Relaxed structures from a DFT study of one Co atom on free-standing monolayer 1H-MoTe2 with one Mo vacancy

They can include metastable forms and reference structures, such as a clean host or a free molecule. Learned potentials proposed many of the starting structures, and made any amorphous part.

A slab (CoMo20Te42, net moment 1 μB), relaxed in r2SCAN+rVV10:
63
Lattice="15.928 3.0653 0 -10.6187 12.2614 0 0 0 18" pbc="T T F"
Te 1.786 5.218 6.517
Te -5.255 11.202 6.543
Te 7.075 2.027 6.624
Te 3.553 2.05 6.625
Te -1.772 5.132 6.556
Te 5.311 5.138 6.621
Te 10.612 8.144 6.644
Te -3.564 8.161 6.636
Te -0.02 8.179 6.624
Te 3.549 8.215 6.645
Te 7.074 8.202 6.648
Te 8.827 11.259 6.614
Te 0.076 2.073 6.672
Te 12.385 5.012 6.7
Te 8.85 5.101 6.666
Te -1.77 11.236 6.659
Te 1.75 11.243 6.688
Te 5.248 11.288 6.678
Te -0.023 14.273 6.678
Te -8.886 11.338 6.759
Te 3.575 14.322 6.977
Mo 5.327 3.089 8.405
Mo -1.795 3.168 8.374
Mo 1.841 3.303 8.366
Mo -3.53 6.105 8.418
Mo 0.005 6.105 8.398
Mo 7.064 6.148 8.435
Mo 3.517 6.151 8.417
Mo -5.341 9.222 8.421
Mo -1.794 9.179 8.428
Mo 1.736 9.169 8.441
Mo 8.857 9.221 8.434
Mo -6.911 12.207 8.388
Mo -3.578 12.235 8.431
Mo 7.076 12.21 8.444
Mo 8.81 3.029 8.45
Mo 10.621 6.124 8.46
Mo 5.315 9.23 8.457
Mo -0.029 12.253 8.494
Mo 12.246 2.979 8.564
Mo 3.473 12.159 8.559
Te 0.083 1.906 9.864
Te -8.971 11.364 9.982
Te 3.532 2.049 10.143
Te 7.027 2.027 10.232
Te -1.749 5.108 10.234
Te 5.291 5.119 10.214
Te 8.824 5.103 10.229
Te -0.038 8.133 10.216
Te -7.076 8.196 10.248
Te -3.567 8.153 10.208
Te 3.54 8.178 10.229
Te 7.09 8.186 10.233
Te 10.618 8.184 10.229
Te -1.823 11.204 10.242
Te 12.431 5.104 10.264
Te 1.764 5.174 10.268
Te 1.676 11.129 10.306
Te -5.304 11.209 10.285
Te 5.323 11.237 10.297
Te -0.146 14.263 10.336
Te 3.169 14.049 10.607
Co 14.497 3.972 11.483

A slab (CoMo20Te42, net moment 3 μB), relaxed in r2SCAN+rVV10:
63
Lattice="15.928 3.0653 0 -10.6187 12.2614 0 0 0 18" pbc="T T F"
Te 1.798 5.225 6.516
Te -5.246 11.209 6.542
Te 7.085 2.034 6.623
Te 3.564 2.057 6.623
Te -1.76 5.142 6.552
Te 5.322 5.145 6.62
Te -7.09 8.2 6.613
Te -3.553 8.169 6.635
Te -0.008 8.187 6.622
Te 3.56 8.222 6.643
Te 7.085 8.209 6.648
Te 10.624 8.151 6.644
Te 0.087 2.079 6.671
Te 12.395 5.019 6.697
Te 8.86 5.109 6.664
Te -1.76 11.243 6.656
Te 1.762 11.251 6.686
Te 5.26 11.293 6.677
Te -0.015 14.278 6.673
Te -8.874 11.343 6.759
Te 3.588 14.331 6.976
Mo 8.821 3.036 8.448
Mo 5.337 3.096 8.404
Mo -1.784 3.178 8.37
Mo 1.851 3.309 8.364
Mo -3.518 6.113 8.416
Mo 0.016 6.114 8.395
Mo 3.528 6.158 8.415
Mo 7.076 6.155 8.434
Mo -5.331 9.229 8.42
Mo -1.782 9.187 8.426
Mo 1.749 9.177 8.439
Mo 8.869 9.228 8.433
Mo -6.9 12.216 8.388
Mo -3.567 12.241 8.43
Mo 7.087 12.215 8.443
Mo 10.632 6.13 8.46
Mo 5.326 9.236 8.456
Mo -0.019 12.26 8.491
Mo 12.256 2.984 8.558
Mo 3.486 12.166 8.557
Te 0.091 1.917 9.863
Te -8.962 11.371 9.979
Te 3.542 2.057 10.143
Te 7.038 2.034 10.23
Te -1.737 5.116 10.231
Te 5.302 5.125 10.213
Te 8.835 5.11 10.228
Te -0.026 8.141 10.214
Te -7.064 8.203 10.249
Te -3.555 8.16 10.206
Te 3.55 8.184 10.228
Te 7.101 8.193 10.232
Te 10.631 8.19 10.229
Te -1.812 11.21 10.241
Te 12.448 5.107 10.256
Te 1.775 5.181 10.265
Te 1.687 11.138 10.303
Te -5.294 11.216 10.284
Te 5.334 11.243 10.297
Te -0.135 14.27 10.332
Te 3.184 14.06 10.599
Co 14.512 3.978 11.484

A slab (CoMo20Te42, net moment 3 μB), relaxed in r2SCAN+rVV10:
63
Lattice="15.928 3.0653 0 -10.6187 12.2614 0 0 0 18" pbc="T T F"
Te -6.998 8.108 6.516
Te 1.706 11.215 6.542
Te 7.051 2.066 6.644
Te 10.641 2.056 6.613
Te 8.871 5.102 6.647
Te 10.644 8.148 6.643
Te -3.53 8.19 6.622
Te 3.523 8.189 6.623
Te 7.099 8.16 6.62
Te -5.291 11.23 6.553
Te 5.304 11.227 6.623
Te -1.773 11.27 6.635
Te 3.453 2.098 6.697
Te -1.761 5.126 6.686
Te 1.749 5.15 6.674
Te 5.298 5.115 6.664
Te 12.454 5.14 6.677
Te -0.008 8.18 6.656
Te -8.866 11.162 6.671
Te 3.637 14.291 6.759
Te -0.007 2.004 6.976
Mo 8.861 3.048 8.433
Mo 12.338 3.098 8.443
Mo 7.097 6.137 8.434
Mo -3.551 6.174 8.439
Mo 3.523 6.185 8.448
Mo -5.337 9.206 8.396
Mo -1.777 9.227 8.426
Mo 1.76 9.245 8.43
Mo 5.317 9.172 8.404
Mo 8.873 9.207 8.415
Mo 3.405 12.144 8.388
Mo 7.244 12.084 8.364
Mo -6.98 12.233 8.371
Mo -3.571 12.268 8.416
Mo 0.034 12.279 8.42
Mo 5.296 3.07 8.46
Mo 10.64 6.112 8.456
Mo 0.003 6.164 8.491
Mo -1.831 3.175 8.557
Mo 1.76 3.235 8.558
Te -9.009 11.24 9.863
Te 3.705 14.353 9.978
Te 5.314 11.246 10.143
Te 7.082 2.041 10.228
Te 5.312 5.136 10.228
Te 8.849 5.096 10.232
Te -3.561 8.229 10.214
Te -0.01 8.241 10.241
Te 3.546 8.23 10.23
Te 7.092 8.188 10.213
Te 10.617 8.176 10.228
Te -5.325 11.223 10.231
Te -1.779 11.276 10.205
Te 0.012 14.293 10.248
Te 3.503 2.009 10.256
Te 12.374 5.101 10.297
Te -1.822 5.247 10.303
Te 1.801 5.259 10.332
Te -7.024 8.149 10.265
Te 1.736 11.253 10.283
Te -0.04 2.49 10.599
Co 1.492 0.786 11.484

A slab (CoMo20Te42, net moment 3 μB), relaxed in r2SCAN+rVV10:
63
Lattice="15.928 3.0653 0 -10.6187 12.2614 0 0 0 18" pbc="T T F"
Te -1.775 5.182 6.541
Te -0.115 14.272 6.514
Te 7.027 2.039 6.644
Te 1.752 5.086 6.615
Te 5.277 5.098 6.646
Te 8.811 5.104 6.619
Te 12.364 5.125 6.626
Te 0.013 8.167 6.633
Te 3.558 8.191 6.643
Te 10.624 8.185 6.622
Te -1.777 11.228 6.621
Te 1.737 11.234 6.552
Te 3.517 1.974 6.677
Te -7.047 8.176 6.672
Te -3.547 8.182 6.656
Te 7.074 8.186 6.665
Te -5.315 11.228 6.687
Te 5.384 11.293 6.696
Te 3.469 14.369 6.672
Te -0.08 1.968 6.759
Te -8.889 11.267 6.974
Mo 8.832 3.044 8.415
Mo 12.135 3.013 8.364
Mo 1.803 3.091 8.444
Mo -1.817 3.248 8.388
Mo -3.509 6.117 8.429
Mo -0.019 6.099 8.419
Mo 3.503 6.133 8.433
Mo 7.06 6.116 8.434
Mo 10.577 6.143 8.404
Mo -1.754 9.191 8.425
Mo 1.776 9.225 8.415
Mo 8.89 9.188 8.447
Mo 3.45 12.199 8.369
Mo -3.511 12.253 8.439
Mo 0.006 12.285 8.395
Mo 5.266 3.062 8.456
Mo -5.299 9.181 8.492
Mo 5.303 9.21 8.459
Mo 7.218 12.189 8.557
Mo -6.968 12.263 8.559
Te 3.601 14.45 9.867
Te -0.061 1.881 9.985
Te 12.376 5.107 10.14
Te 7.065 2.05 10.227
Te 1.737 5.107 10.246
Te 5.283 5.12 10.233
Te 8.838 5.096 10.213
Te 10.648 8.145 10.231
Te -3.492 8.153 10.24
Te 0.022 8.17 10.205
Te 3.52 8.178 10.228
Te 7.085 8.164 10.226
Te -1.727 11.235 10.214
Te 1.749 11.268 10.229
Te 3.525 2.064 10.298
Te -1.757 5.138 10.284
Te -6.98 8.075 10.332
Te -5.178 11.22 10.304
Te 5.281 11.296 10.253
Te -0.067 14.273 10.266
Te -8.457 11.053 10.6
Co 5.228 13.647 11.486

A slab (CoMo20Te42, net moment 3 μB), relaxed in r2SCAN+rVV10:
63
Lattice="15.928 3.0653 0 -10.6187 12.2614 0 0 0 18" pbc="T T F"
Te -5.269 11.22 7.148
Te 7.068 2.034 7.212
Te 3.559 2.059 7.191
Te -1.766 5.107 7.167
Te 1.759 5.13 7.16
Te 5.292 5.126 7.215
Te 8.833 5.109 7.212
Te 12.359 5.115 7.186
Te -7.071 8.186 7.179
Te -3.545 8.171 7.218
Te -0.002 8.159 7.217
Te 3.536 8.189 7.201
Te 7.076 8.192 7.212
Te 10.616 8.181 7.208
Te -1.763 11.234 7.205
Te 1.752 11.233 7.184
Te 5.304 11.25 7.19
Te -0.038 14.289 7.175
Te 3.517 14.324 7.296
Te 0.01 1.886 7.411
Te -8.875 11.304 7.36
Mo 8.845 3.047 9
Mo -1.856 3.129 9
Mo 5.306 3.074 9
Mo 12.267 3.093 9
Mo 1.852 3.169 9
Mo -3.521 6.116 9
Mo -0.006 6.089 9
Mo 7.07 6.145 9
Mo 10.609 6.136 9
Mo 3.499 6.154 9
Mo -5.332 9.218 9
Mo -1.768 9.198 9
Mo 1.771 9.208 9
Mo 5.299 9.218 9
Mo 8.855 9.227 9
Mo -3.543 12.23 9
Mo 3.508 12.214 9
Mo 7.099 12.199 9
Mo -6.9 12.288 9
Mo 0.008 12.269 9
Co 5.213 15.123 9
Te 0.01 1.886 10.589
Te -8.875 11.304 10.64
Te 3.517 14.324 10.703
Te 7.068 2.034 10.788
Te 3.558 2.059 10.808
Te -1.766 5.107 10.833
Te 1.759 5.13 10.84
Te 5.292 5.126 10.784
Te 8.833 5.109 10.788
Te 12.359 5.115 10.813
Te -7.071 8.186 10.821
Te -3.545 8.171 10.781
Te -0.002 8.159 10.782
Te 3.536 8.189 10.799
Te 7.076 8.192 10.788
Te 10.616 8.181 10.791
Te -1.763 11.234 10.795
Te 1.752 11.233 10.816
Te 5.304 11.25 10.809
Te -0.038 14.289 10.825
Te -5.269 11.22 10.852

A slab (CoMo20Te42, net moment 1 μB), relaxed in r2SCAN+rVV10:
63
Lattice="15.928 3.0653 0 -10.6187 12.2614 0 0 0 18" pbc="T T F"
Te -7.036 8.155 7.127
Te 1.702 11.219 7.129
Te 7.058 2.044 7.206
Te 3.534 2.062 7.189
Te -1.784 5.13 7.178
Te 1.755 5.138 7.181
Te 5.294 5.127 7.214
Te 8.835 5.102 7.206
Te 12.37 5.118 7.187
Te -3.552 8.18 7.212
Te -0.013 8.173 7.213
Te 3.526 8.193 7.203
Te 7.079 8.187 7.206
Te 10.61 8.17 7.212
Te -5.313 11.229 7.177
Te -1.787 11.246 7.211
Te 5.299 11.264 7.243
Te -0.026 14.291 7.181
Te -0.012 2.044 7.298
Te -8.931 11.267 7.376
Te 3.598 14.328 7.375
Co -0.014 0.152 9
Mo 8.836 3.047 9
Mo -1.839 3.13 9
Mo 1.813 3.136 9
Mo 5.292 3.074 9
Mo 12.28 3.1 9
Mo -3.537 6.13 9
Mo -0.016 6.115 9
Mo 7.078 6.143 9
Mo 10.608 6.121 9
Mo 3.502 6.153 9
Mo -5.346 9.195 9
Mo -1.782 9.202 9
Mo 1.752 9.228 9
Mo 5.301 9.184 9
Mo 8.853 9.232 9
Mo 3.379 12.142 9
Mo 7.218 12.144 9
Mo -6.993 12.299 9
Mo -3.566 12.254 9
Mo 0.007 12.257 9
Te -8.931 11.267 10.623
Te 3.598 14.328 10.625
Te -0.012 2.044 10.702
Te 7.057 2.044 10.794
Te 3.534 2.062 10.811
Te -1.784 5.13 10.822
Te 1.755 5.138 10.82
Te 5.294 5.127 10.786
Te 8.835 5.102 10.794
Te 12.37 5.118 10.814
Te -3.552 8.18 10.788
Te -0.013 8.173 10.787
Te 3.526 8.193 10.797
Te 7.079 8.187 10.794
Te 10.61 8.17 10.788
Te -5.313 11.229 10.823
Te -1.787 11.246 10.789
Te 5.299 11.264 10.757
Te -0.026 14.291 10.819
Te -7.036 8.156 10.873
Te 1.702 11.218 10.871

A slab (CoMo20Te42, net moment 1 μB), relaxed in r2SCAN+rVV10:
63
Lattice="15.928 3.0653 0 -10.6187 12.2614 0 0 0 18" pbc="T T F"
Te 7.069 2.042 7.206
Te 3.546 2.055 7.187
Te -1.774 5.137 7.167
Te 1.761 5.132 7.176
Te 5.3 5.12 7.21
Te 8.843 5.1 7.208
Te 12.378 5.114 7.195
Te -7.054 8.165 7.165
Te -3.548 8.18 7.212
Te -0.005 8.17 7.212
Te 3.536 8.185 7.205
Te 7.086 8.177 7.209
Te 10.621 8.171 7.207
Te -5.297 11.231 7.174
Te -1.769 11.243 7.211
Te 1.741 11.228 7.163
Te 5.31 11.234 7.198
Te -0.025 14.287 7.167
Te -0.007 1.999 7.348
Te -8.895 11.264 7.351
Te 3.585 14.332 7.364
Co 0.015 0.019 9.001
Mo 8.85 3.042 9
Mo 1.841 3.143 9.001
Mo 5.301 3.071 9
Mo 12.264 3.081 9.001
Mo -1.842 3.16 9.001
Mo -3.528 6.131 9
Mo -0.01 6.111 9
Mo 3.513 6.144 9
Mo 7.078 6.132 9
Mo 10.611 6.127 9
Mo -5.333 9.208 9
Mo -1.773 9.198 9
Mo 1.76 9.213 9
Mo 5.311 9.195 9
Mo 8.864 9.216 9
Mo 3.483 12.148 9
Mo 7.132 12.157 9.001
Mo -6.978 12.294 9.001
Mo -3.551 12.252 9
Mo 0.018 12.271 9
Te 3.583 14.331 10.64
Te -0.007 2.002 10.657
Te -8.893 11.263 10.653
Te 7.069 2.042 10.793
Te 3.547 2.055 10.813
Te -1.774 5.138 10.834
Te 1.761 5.133 10.825
Te 5.3 5.12 10.79
Te 8.842 5.1 10.792
Te 12.377 5.114 10.806
Te -7.053 8.165 10.835
Te -3.547 8.18 10.788
Te -0.005 8.171 10.788
Te 3.536 8.185 10.795
Te 7.086 8.177 10.791
Te 10.621 8.171 10.793
Te -5.296 11.231 10.826
Te -1.769 11.243 10.788
Te 1.74 11.227 10.837
Te 5.31 11.234 10.802
Te -0.025 14.287 10.833

A slab (Mo20Te42, net moment 2 μB), relaxed in r2SCAN+rVV10:
62
Lattice="15.928 3.0653 0 -10.6187 12.2614 0 0 0 18" pbc="T T F"
Te -1.76 5.141 7.14
Te 1.758 5.155 7.135
Te -5.255 11.212 7.147
Te 3.539 2.035 7.219
Te 7.058 2.039 7.2
Te 5.289 5.124 7.209
Te 8.829 5.104 7.212
Te 12.371 5.098 7.211
Te -7.05 8.173 7.174
Te -3.539 8.168 7.21
Te -0.001 8.165 7.217
Te 3.541 8.196 7.21
Te 7.085 8.191 7.209
Te 10.629 8.172 7.206
Te -1.766 11.236 7.21
Te 1.735 11.235 7.167
Te 5.307 11.269 7.203
Te -0.065 14.279 7.151
Te -8.823 11.273 7.331
Te 3.494 14.325 7.331
Te 0.001 1.91 7.489
Mo 8.831 3.036 9
Mo 12.21 3.039 9
Mo 5.309 3.077 9
Mo -1.862 3.215 9
Mo 1.847 3.238 9
Mo -3.51 6.119 9
Mo 0.001 6.087 9
Mo 3.496 6.143 9
Mo 7.062 6.142 9
Mo 10.603 6.131 9
Mo -5.315 9.214 9
Mo -1.774 9.191 9
Mo 1.761 9.216 9
Mo 5.315 9.222 9
Mo 8.874 9.214 9
Mo -6.91 12.224 9
Mo -3.547 12.25 9
Mo 3.47 12.18 9
Mo 7.136 12.191 9
Mo 0.008 12.28 9
Te 0.001 1.91 10.511
Te -8.823 11.273 10.669
Te 3.493 14.325 10.669
Te 3.538 2.035 10.781
Te 7.058 2.04 10.8
Te 5.289 5.125 10.791
Te 8.829 5.104 10.788
Te 12.371 5.098 10.789
Te -7.05 8.173 10.826
Te -3.539 8.168 10.79
Te -0.001 8.165 10.783
Te 3.541 8.196 10.79
Te 7.085 8.191 10.79
Te 10.629 8.172 10.794
Te -1.766 11.236 10.789
Te 1.736 11.235 10.833
Te 5.307 11.269 10.796
Te -0.065 14.279 10.849
Te -1.76 5.141 10.86
Te 1.758 5.155 10.865
Te -5.255 11.212 10.854
